Relaxed structures from a DFT study of As on P's site at the In core of the 90° Shockley partial in InP (F-43m)

They can include metastable forms and reference structures, such as a clean host or a free molecule. Learned potentials proposed many of the starting structures, and made any amorphous part.

The defect in the dipole's cell (AsIn288P287), relaxed in r2SCAN:
576
Lattice="20.4103 -20.5032 0.021 22.9027 20.5032 -0.0398 0 0 16.707" pbc="T T T"
P 11.419 -10.669 0.022
P 21.138 -7.261 0.002
P 28.303 -7.265 0.001
In 8.958 -6.378 0.02
In 23.547 -6.398 0
In 30.702 -6.433 0.023
P 30.781 -3.866 0.009
P 37.692 -3.931 -0.001
P 8.864 -3.826 0.025
P 23.696 -3.836 -0.005
In 3.965 -2.979 0.002
In 18.932 -2.985 -0.003
P 19.369 -0.451 -0.009
In 1.091 0.428 0.009
P 36.876 2.936 -0.007
P 22.075 2.991 -0.011
In 17.381 3.902 -0.006
In 24.49 3.866 -0.013
P 17.444 6.445 0.004
P 24.601 6.421 -0.006
P 31.884 6.361 0.039
In 19.834 7.283 -0.005
In 27.021 7.266 0
In 34.308 7.252 -0.007
P 12.649 9.792 -0.014
P 19.843 9.833 0.003
P 27.054 9.827 -0.006
In 15.043 10.625 0.032
In 22.237 10.694 -0.01
In 29.474 10.684 0.008
P 29.442 13.245 -0.015
P 22.183 13.251 -0.015
In 17.391 14.024 -0.004
In 24.587 14.105 -0.022
In 19.638 17.493 -0.032
P 3.512 -0.443 0.076
In 8.207 0.424 0.072
In 31.867 3.782 0.113
P 15.006 13.174 0.088
In 14.556 0.596 0.196
In 33.184 -3.089 0.288
P 33.931 -0.617 0.902
In 12.067 0.596 1.459
P 36.003 -0.629 1.743
P 12.758 -3.719 1.929
In 12.676 -6.297 2.03
P 30.052 -0.498 2.006
In 25.39 0.447 1.99
In 40.839 0.449 2.041
P 11.428 3.038 2.012
In 6.755 3.904 2.035
In 13.789 3.942 2.047
In 9.065 7.282 2.03
In 23.224 17.51 2.048
P 17.62 -17.506 2.089
In 20.032 -16.646 2.095
P 19.911 -14.092 2.092
P 27.081 -14.053 2.067
In 15.031 -13.265 2.098
In 22.317 -13.237 2.092
P 15.037 -10.686 2.093
P 22.285 -10.681 2.088
P 29.448 -10.678 2.077
In 31.859 -9.901 2.088
In 10.218 -9.766 2.117
In 17.465 -9.823 2.094
In 24.685 -9.821 2.087
P 31.844 -7.362 2.093
P 17.519 -7.256 2.099
P 24.721 -7.265 2.085
P 10.237 -7.182 2.106
In 19.945 -6.403 2.092
In 27.12 -6.422 2.085
P 27.228 -3.863 2.076
P 5.223 -3.814 2.104
P 20.101 -3.842 2.097
In 36.514 -3.143 2.102
In 22.525 -2.966 2.079
In 29.623 -3.04 2.094
In 7.648 -2.914 2.14
In 15.284 -2.927 2.059
P 15.913 -0.441 2.118
P 22.951 -0.426 2.058
In 4.782 0.435 2.128
In 18.284 0.426 2.107
P 4.391 2.981 2.068
P 18.51 2.983 2.082
P 25.711 2.994 2.062
In 35.544 3.721 2.08
In 28.164 3.826 2.072
In 20.902 3.855 2.083
P 35.508 6.318 2.069
P 21.007 6.412 2.085
P 28.245 6.393 2.082
P 13.842 6.476 2.081
In 30.678 7.241 2.132
In 16.246 7.262 2.093
In 23.407 7.281 2.084
P 16.246 9.808 2.115
P 23.438 9.841 2.082
P 30.708 9.821 2.096
In 18.636 10.661 2.093
In 25.849 10.7 2.081
P 18.585 13.214 2.094
P 25.813 13.261 2.071
In 20.97 14.085 2.076
In 28.23 14.129 2.075
P 20.836 16.641 2.057
P 22.829 20.055 2.052
In 34.225 -6.542 2.222
P 7.236 -0.377 2.267
P 33.034 2.884 2.251
P 34.165 -4.002 2.409
In 32.353 0.416 2.652
P 12.322 -0.417 3.852
In 28.832 0.429 4.038
In 37.081 0.426 3.992
In 11.648 -2.882 4.087
P 26.448 -0.438 4.129
P 39.558 -0.439 4.058
In 1.132 0.434 4.15
P 14.925 2.973 4.119
P 36.848 2.97 4.149
P 7.876 3.106 4.142
In 39.287 3.84 4.131
In 10.267 3.938 4.11
P 10.257 6.481 4.119
P 24.438 16.65 4.141
In 19.637 17.525 4.133
P 21.226 -17.518 4.18
In 23.627 -16.659 4.182
P 16.275 -14.104 4.18
P 23.505 -14.105 4.179
In 18.697 -13.246 4.179
In 25.899 -13.248 4.173
P 11.424 -10.681 4.196
P 18.677 -10.686 4.177
P 25.853 -10.696 4.175
In 28.25 -9.872 4.169
In 13.836 -9.766 4.172
In 21.091 -9.829 4.177
P 21.141 -7.27 4.175
P 28.248 -7.33 4.174
P 13.864 -7.182 4.152
In 30.66 -6.594 4.187
In 16.314 -6.363 4.183
In 23.545 -6.402 4.171
In 9.033 -6.236 4.193
P 30.641 -4.07 4.166
P 37.702 -3.905 4.204
P 16.435 -3.8 4.19
P 23.688 -3.845 4.166
P 9.069 -3.63 4.198
In 3.939 -2.987 4.183
In 18.902 -2.963 4.178
In 26.092 -2.985 4.161
P 3.536 -0.445 4.172
P 19.367 -0.432 4.235
In 14.719 0.4 4.193
In 21.796 0.438 4.177
P 29.358 2.948 4.183
P 22.09 2.989 4.165
In 17.313 3.831 4.162
In 24.506 3.859 4.154
P 17.41 6.39 4.18
P 24.618 6.421 4.165
P 31.881 6.352 4.244
In 19.804 7.25 4.173
In 34.311 7.237 4.164
In 12.654 7.288 4.168
In 27.037 7.283 4.166
P 12.641 9.828 4.174
P 19.829 9.806 4.177
P 27.082 9.852 4.164
In 15.05 10.612 4.211
In 22.224 10.678 4.17
In 29.504 10.735 4.175
P 22.175 13.235 4.163
P 29.511 13.316 4.158
In 17.393 14.042 4.189
In 24.577 14.095 4.157
In 31.851 3.774 4.333
P 15.026 13.152 4.265
In 8.36 0.588 4.388
In 32.927 -3.126 4.489
P 32.253 -0.636 5.128
In 10.849 0.589 5.651
P 30.175 -0.632 5.949
P 36.118 -0.504 6.136
In 40.816 0.433 6.146
In 29.583 -3.126 6.239
In 25.363 0.462 6.246
P 11.433 3.038 6.175
In 20.891 3.841 6.249
In 13.823 3.857 6.222
In 28.131 3.857 6.245
P 13.836 6.414 6.238
In 9.066 7.274 6.221
P 25.803 13.243 6.243
In 20.972 14.094 6.248
In 28.218 14.107 6.24
P 20.833 16.653 6.225
In 23.222 17.524 6.227
P 22.847 20.074 6.192
P 17.599 -17.517 6.261
In 20.018 -16.661 6.266
P 19.901 -14.103 6.27
P 27.081 -14.064 6.274
In 22.31 -13.25 6.268
In 15.072 -13.221 6.268
P 15.054 -10.655 6.256
P 22.276 -10.691 6.267
P 29.449 -10.681 6.26
In 31.853 -9.88 6.288
In 10.219 -9.765 6.281
In 17.481 -9.812 6.264
In 24.675 -9.827 6.259
P 17.532 -7.254 6.256
P 24.706 -7.273 6.263
P 31.844 -7.339 6.299
P 10.234 -7.179 6.278
In 19.955 -6.402 6.261
In 27.109 -6.45 6.265
In 12.674 -6.298 6.263
P 27.191 -3.896 6.261
P 5.201 -3.843 6.262
P 20.108 -3.847 6.255
P 12.744 -3.714 6.269
In 36.505 -3.051 6.276
In 22.531 -2.975 6.257
In 7.614 -2.922 6.263
In 15.251 -2.911 6.3
P 6.987 -0.436 6.311
P 22.958 -0.437 6.262
In 4.62 0.426 6.296
In 18.123 0.432 6.308
P 4.381 2.984 6.257
P 18.486 2.978 6.255
P 25.693 3.006 6.254
In 35.637 3.844 6.279
In 6.756 3.889 6.256
P 21.002 6.402 6.258
P 28.235 6.417 6.262
P 35.558 6.403 6.254
In 16.23 7.244 6.27
In 23.404 7.268 6.251
In 30.665 7.269 6.307
P 16.242 9.794 6.297
P 23.435 9.828 6.255
P 30.703 9.842 6.27
In 18.634 10.647 6.265
In 25.846 10.684 6.252
P 18.593 13.199 6.266
In 34.235 -6.532 6.368
P 15.662 -0.375 6.417
P 33.218 2.94 6.432
P 34.189 -3.988 6.486
In 33.841 0.464 6.824
P 10.576 -0.434 8.028
In 29.131 0.436 8.191
In 37.356 0.403 8.168
In 25.892 -13.198 8.345
P 25.871 -10.649 8.348
In 28.277 -9.82 8.345
P 13.897 -7.23 8.326
In 16.337 -6.394 8.349
P 16.488 -3.841 8.345
P 23.696 -3.836 8.349
In 18.932 -2.984 8.35
In 26.102 -2.959 8.343
In 11.272 -2.902 8.259
P 19.369 -0.451 8.344
P 39.74 -0.455 8.277
P 26.646 -0.432 8.26
In 21.771 0.442 8.329
P 36.876 2.936 8.346
P 7.933 2.982 8.32
P 22.075 2.991 8.342
P 29.393 2.977 8.311
P 15.003 3.107 8.335
In 10.294 3.892 8.275
In 17.378 3.9 8.348
In 24.49 3.867 8.34
In 39.29 3.854 8.323
P 10.254 6.44 8.301
P 24.601 6.422 8.347
In 12.656 7.246 8.326
In 19.834 7.282 8.349
In 34.308 7.252 8.346
P 12.648 9.789 8.339
P 27.055 9.829 8.347
In 22.238 10.694 8.344
P 29.442 13.249 8.338
P 22.184 13.252 8.338
In 17.391 14.024 8.349
In 24.589 14.106 8.332
P 24.455 16.663 8.314
In 19.638 17.492 8.321
P 21.216 -17.52 8.357
In 23.614 -16.657 8.361
P 16.279 -14.091 8.361
P 23.509 -14.097 8.356
In 18.7 -13.236 8.36
P 11.42 -10.669 8.373
P 18.675 -10.675 8.357
In 13.845 -9.799 8.351
In 21.09 -9.821 8.355
P 21.138 -7.261 8.355
P 28.303 -7.265 8.354
In 8.953 -6.366 8.368
In 23.547 -6.398 8.354
In 30.702 -6.433 8.376
P 30.781 -3.866 8.362
P 37.692 -3.931 8.352
P 8.854 -3.811 8.367
In 3.965 -2.975 8.36
P 3.53 -0.438 8.42
In 1.105 0.428 8.355
In 8.183 0.405 8.376
P 17.443 6.444 8.357
P 31.884 6.361 8.392
In 27.021 7.268 8.353
P 19.843 9.833 8.357
In 15.041 10.624 8.385
In 29.474 10.687 8.361
P 15.005 13.173 8.441
In 14.547 0.594 8.549
In 31.867 3.782 8.466
In 33.183 -3.089 8.642
P 33.931 -0.617 9.256
In 12.057 0.593 9.82
P 36.003 -0.629 10.096
P 12.757 -3.719 10.279
In 25.39 0.447 10.344
P 17.62 -17.506 10.441
In 20.032 -16.646 10.445
P 19.911 -14.092 10.445
P 27.081 -14.054 10.417
In 22.317 -13.237 10.441
P 15.037 -10.686 10.446
P 22.285 -10.681 10.44
P 29.448 -10.679 10.429
In 31.858 -9.901 10.441
In 17.465 -9.823 10.448
In 24.685 -9.821 10.442
P 31.844 -7.362 10.446
P 24.721 -7.265 10.44
P 10.237 -7.183 10.45
In 19.945 -6.403 10.445
In 27.12 -6.422 10.438
In 12.676 -6.297 10.381
P 27.228 -3.863 10.429
P 20.101 -3.842 10.45
In 22.525 -2.966 10.433
In 29.623 -3.04 10.447
In 15.283 -2.927 10.411
P 30.052 -0.498 10.359
P 22.951 -0.426 10.411
In 40.839 0.449 10.389
P 4.391 2.982 10.424
P 11.426 3.038 10.367
P 18.51 2.983 10.436
P 25.711 2.994 10.415
In 35.544 3.721 10.433
In 28.164 3.826 10.426
In 6.755 3.903 10.378
In 13.788 3.94 10.4
In 20.901 3.855 10.436
P 35.508 6.318 10.422
P 21.007 6.412 10.439
P 28.245 6.393 10.435
P 13.841 6.475 10.435
In 9.065 7.282 10.381
In 16.246 7.261 10.446
In 23.406 7.281 10.438
P 23.438 9.841 10.435
P 30.708 9.821 10.448
In 18.636 10.661 10.446
In 25.848 10.7 10.435
P 18.585 13.213 10.447
P 25.813 13.261 10.425
In 20.97 14.085 10.429
In 28.23 14.13 10.431
P 20.836 16.641 10.411
In 23.224 17.51 10.402
P 22.829 20.055 10.392
In 15.03 -13.265 10.451
In 10.218 -9.766 10.466
P 17.519 -7.256 10.452
P 5.224 -3.813 10.46
In 36.514 -3.142 10.455
In 7.649 -2.915 10.495
P 15.912 -0.441 10.468
In 4.781 0.435 10.486
In 18.284 0.426 10.459
In 30.678 7.241 10.485
P 16.245 9.807 10.469
In 34.225 -6.542 10.576
P 7.236 -0.376 10.589
P 33.034 2.884 10.604
P 34.166 -4.003 10.763
In 32.353 0.416 11.005
P 12.329 -0.424 12.209
In 37.082 0.426 12.345
In 11.652 -2.889 12.441
P 39.56 -0.438 12.409
In 28.832 0.429 12.391
P 21.222 -17.517 12.532
In 23.621 -16.651 12.531
P 16.275 -14.104 12.533
P 23.503 -14.099 12.53
In 25.902 -13.252 12.527
In 18.697 -13.246 12.532
P 11.423 -10.681 12.547
P 18.677 -10.686 12.53
P 25.853 -10.699 12.528
In 28.25 -9.873 12.522
In 13.836 -9.766 12.525
In 21.091 -9.829 12.529
P 21.141 -7.271 12.528
P 28.248 -7.33 12.528
P 13.863 -7.183 12.504
In 30.66 -6.594 12.54
In 16.313 -6.363 12.536
In 23.545 -6.402 12.525
In 9.036 -6.25 12.541
P 30.642 -4.07 12.52
P 16.434 -3.8 12.543
P 23.688 -3.845 12.52
P 9.076 -3.649 12.543
In 3.94 -2.989 12.541
In 18.901 -2.964 12.531
In 26.092 -2.985 12.515
P 3.517 -0.448 12.517
P 26.448 -0.438 12.483
In 1.117 0.434 12.495
In 14.724 0.399 12.546
In 21.796 0.438 12.53
P 29.358 2.948 12.537
P 14.925 2.972 12.473
P 22.09 2.989 12.518
P 36.848 2.97 12.502
P 7.88 3.124 12.487
In 17.313 3.83 12.516
In 39.287 3.84 12.483
In 10.272 3.949 12.464
In 24.506 3.858 12.508
P 17.409 6.389 12.533
P 24.618 6.42 12.518
P 10.259 6.49 12.472
In 19.804 7.249 12.526
In 34.311 7.237 12.517
In 12.657 7.292 12.522
In 27.036 7.281 12.519
P 12.642 9.831 12.528
P 19.828 9.805 12.53
P 27.081 9.849 12.518
In 22.223 10.677 12.524
In 29.503 10.732 12.528
P 22.174 13.234 12.517
P 29.51 13.312 12.511
In 17.394 14.043 12.542
In 24.576 14.093 12.511
P 24.437 16.648 12.496
In 19.637 17.526 12.486
P 37.702 -3.904 12.557
P 19.367 -0.433 12.588
P 31.881 6.352 12.597
In 15.051 10.614 12.565
P 15.027 13.154 12.618
In 8.399 0.614 12.674
In 31.851 3.773 12.686
In 32.927 -3.126 12.842
P 32.254 -0.636 13.481
In 10.854 0.591 14.003
P 30.176 -0.632 14.303
P 36.12 -0.503 14.49
In 40.814 0.433 14.5
P 11.432 3.042 14.529
P 22.844 20.074 14.546
P 17.597 -17.517 14.615
In 20.016 -16.66 14.62
P 19.9 -14.103 14.623
P 27.081 -14.073 14.628
In 15.072 -13.221 14.621
In 22.309 -13.248 14.621
P 15.054 -10.655 14.609
P 22.276 -10.69 14.621
P 29.448 -10.68 14.614
In 31.853 -9.879 14.642
In 10.22 -9.769 14.634
In 17.48 -9.813 14.617
In 24.676 -9.829 14.612
P 17.531 -7.254 14.609
P 24.707 -7.275 14.616
P 10.235 -7.184 14.631
In 27.109 -6.45 14.618
In 19.955 -6.402 14.615
In 12.674 -6.301 14.617
P 5.201 -3.858 14.616
P 27.191 -3.896 14.615
P 20.108 -3.847 14.608
P 12.746 -3.717 14.624
In 29.584 -3.126 14.592
In 36.505 -3.051 14.63
In 7.631 -2.978 14.617
In 22.53 -2.975 14.611
As 6.984 -0.432 14.649
P 22.958 -0.437 14.616
In 25.362 0.461 14.6
P 4.368 3.001 14.611
P 18.487 2.977 14.608
P 25.692 3.005 14.607
In 20.891 3.84 14.602
In 35.637 3.845 14.632
In 6.755 3.876 14.612
In 13.823 3.857 14.576
In 28.131 3.856 14.598
P 13.837 6.415 14.592
P 21.001 6.4 14.612
P 28.234 6.416 14.616
P 35.557 6.404 14.607
In 16.231 7.245 14.624
In 9.064 7.275 14.574
In 23.403 7.266 14.605
P 23.432 9.825 14.609
P 30.703 9.84 14.624
In 18.635 10.647 14.619
In 25.843 10.678 14.606
P 18.593 13.199 14.62
P 25.798 13.236 14.597
In 20.972 14.094 14.602
In 28.212 14.095 14.594
P 20.832 16.653 14.578
In 23.221 17.524 14.58
P 31.844 -7.338 14.653
In 34.235 -6.532 14.721
In 15.252 -2.912 14.654
In 4.554 0.447 14.651
In 18.126 0.432 14.662
In 30.665 7.267 14.66
P 16.242 9.794 14.651
P 34.19 -3.987 14.839
P 15.666 -0.376 14.771
P 33.218 2.94 14.786
In 33.842 0.464 15.177
P 10.583 -0.436 16.381
In 29.131 0.436 16.545
In 37.358 0.404 16.523
In 11.277 -2.904 16.614
P 39.742 -0.454 16.633
P 26.646 -0.432 16.614
In 10.298 3.901 16.631
P 21.212 -17.52 16.711
In 23.607 -16.649 16.719
P 16.279 -14.09 16.714
P 23.507 -14.091 16.712
In 18.7 -13.236 16.714
In 25.894 -13.202 16.698
P 18.675 -10.675 16.711
P 25.872 -10.652 16.702
In 13.845 -9.799 16.706
In 21.09 -9.821 16.709
In 28.276 -9.82 16.699
P 13.897 -7.23 16.682
In 16.337 -6.395 16.703
P 16.488 -3.842 16.699
In 26.102 -2.959 16.696
In 21.771 0.442 16.683
P 7.937 2.994 16.684
P 29.393 2.977 16.665
P 15.005 3.11 16.688
In 39.29 3.854 16.678
P 10.256 6.447 16.655
In 12.658 7.25 16.679
P 24.454 16.661 16.667
